Relaxed point defects in ZnSeAlAs (Pmn21)

Each is one defect in a periodic cell, named by the atoms that it adds and removes. Nearby atoms may have rearranged, and its site needn't be the most stable one. Unless it was free, the lattice is the bulk crystal's, which may come from another functional.

Zn in place of one Al atom (Al23As24Se24Zn25, charge -1), relaxed in r2SCAN+rVV10:
96
Lattice="0 7.9793 -11.3162 0 -7.9793 -11.3162 -11.985 7.9793 0" pbc="T T T"
Se -9.993 6.992 -21.161
Zn -2.004 1.116 -19.802
Al -5.996 4.949 -19.822
Al -9.991 4.96 -19.822
As -7.992 4.979 -18.434
As -4.004 4.988 -18.431
Se -4.009 0.979 -18.325
Se -11.983 8.961 -18.331
Zn -3.999 -1.089 -16.967
Zn 0 -1.08 -16.967
Al -7.998 3.024 -16.981
Al -4 3.023 -16.995
Al 0 3.024 -17.002
Zn -7.987 6.89 -16.966
As -9.989 2.989 -15.595
As -5.993 2.995 -15.602
As -1.999 2.992 -15.611
As -9.987 10.972 -15.61
Se -5.992 -0.988 -15.493
Se -2.008 -0.981 -15.512
Se -9.978 6.998 -15.512
Se -5.994 6.991 -15.492
Al -1.974 -3.016 -14.153
Al -10.013 4.962 -14.155
Al -5.999 4.952 -14.151
Al -1.995 4.955 -14.169
Zn -10.032 1.075 -14.116
Zn -5.998 1.085 -14.132
Zn -1.998 1.083 -14.141
Zn -9.987 9.062 -14.142
Zn -5.988 9.065 -14.131
As -3.989 -3.003 -12.776
As 0 -2.991 -12.785
As -7.998 4.974 -12.777
As -3.99 4.985 -12.778
As -0.001 4.977 -12.778
Se -0.001 -7.014 -12.676
Se -7.991 0.99 -12.673
Se -3.994 0.984 -12.669
Se 0 0.99 -12.674
Se -7.992 8.964 -12.67
Se -3.995 8.97 -12.673
Al -3.981 -4.956 -11.306
Zn -7.999 -1.079 -11.314
Zn -3.991 -1.096 -11.307
Al -8.003 3.022 -11.307
Al -3.984 3.025 -11.333
Al -0.001 3.022 -11.339
Zn -11.98 3.054 -11.327
Zn -11.979 6.876 -11.332
Zn -7.997 6.883 -11.311
Zn -3.986 6.902 -11.313
Zn -0.003 6.914 -11.338
Al -8.003 11.003 -11.331
As -1.995 -4.985 -9.953
As -9.986 2.99 -9.951
As -5.977 2.994 -9.955
As -6.009 10.972 -9.954
As -1.991 2.992 -9.942
As -9.996 10.971 -9.941
Se -5.997 -0.987 -9.844
Se -1.995 -0.991 -9.842
Se -9.987 6.987 -9.838
Se -5.991 6.991 -9.846
Se -1.994 6.997 -9.841
Al -2.01 -3.054 -8.517
Zn -9.977 1.106 -8.489
Zn -5.993 1.088 -8.483
Zn -2.001 1.073 -8.483
Al -9.976 4.923 -8.517
Al -5.991 4.949 -8.506
Al -1.997 4.961 -8.507
Zn -9.987 9.054 -8.479
Zn -5.999 9.066 -8.483
As 0 -2.999 -7.132
As -7.982 4.988 -7.114
As -3.994 4.978 -7.117
As -0.002 4.982 -7.115
Se -7.978 0.978 -7.006
Se -3.997 0.984 -7.01
Se -0.001 0.986 -7.011
Se -7.991 8.965 -7.007
Al -7.987 3.023 -5.678
Al -3.989 3.021 -5.665
Al -0.002 3.024 -5.662
Zn -11.983 6.881 -5.659
Zn -3.998 -1.09 -5.645
Zn -7.988 6.889 -5.646
As -5.994 2.995 -4.285
As -1.999 2.988 -4.277
Se -2 -0.991 -4.193
Se -9.985 6.99 -4.193
Al -9.992 4.955 -2.852
Zn -1.955 1.073 -2.797
Al -5.988 4.953 -2.835
As -7.997 4.982 -1.462
